Relaxed crystal structures

KCuS (Pnma), relaxed in r2SCAN:
{"group": "Pnma", "cell": {"a": 10.812, "b": 5.218, "c": 6.367}, "sites": [["K", "4c", 0.19, 0.25, 0.6025], ["Cu", "4a", 0, 0, 0], ["S", "4c", 0.1425, 0.25, 0.1103]]}

KCuO2 (Cmcm), relaxed in r2SCANh:
{"group": "Cmcm", "cell": {"a": 4.391, "b": 11.596, "c": 5.367}, "sites": [["K", "4c", 0, 0.6992, 0.25], ["Cu", "4c", 0, -0.0021, 0.25], ["O", "8f", 0, 0.1047, 0.0042]]}

K2CS3 (C2/m), relaxed in r2SCAN:
{"group": "C2/m", "cell": {"a": 11.573, "b": 6.952, "c": 8.307, "beta": 105.19}, "sites": [["K", "2a", 0, 0, 0], ["K", "2c", 0, 0, 0.5], ["K", "4i", 0.1596, 0.5, 0.7246], ["C", "4i", 0.1681, 0.5, 0.2558], ["S", "8j", 0.1095, 0.287, 0.3022], ["S", "4i", 0.2858, 0.5, 0.1661]]}

KCu2Cl3 (Cmcm), relaxed in r2SCAN:
{"group": "Cmcm", "cell": {"a": 9.21, "b": 12.209, "c": 5.024}, "sites": [["K", "4c", 0, 0.7164, 0.25], ["Cu", "8e", 0.1881, 0, 0], ["Cl", "4c", 0, 0.1039, 0.25], ["Cl", "8g", 0.2941, 0.8677, 0.25]]}
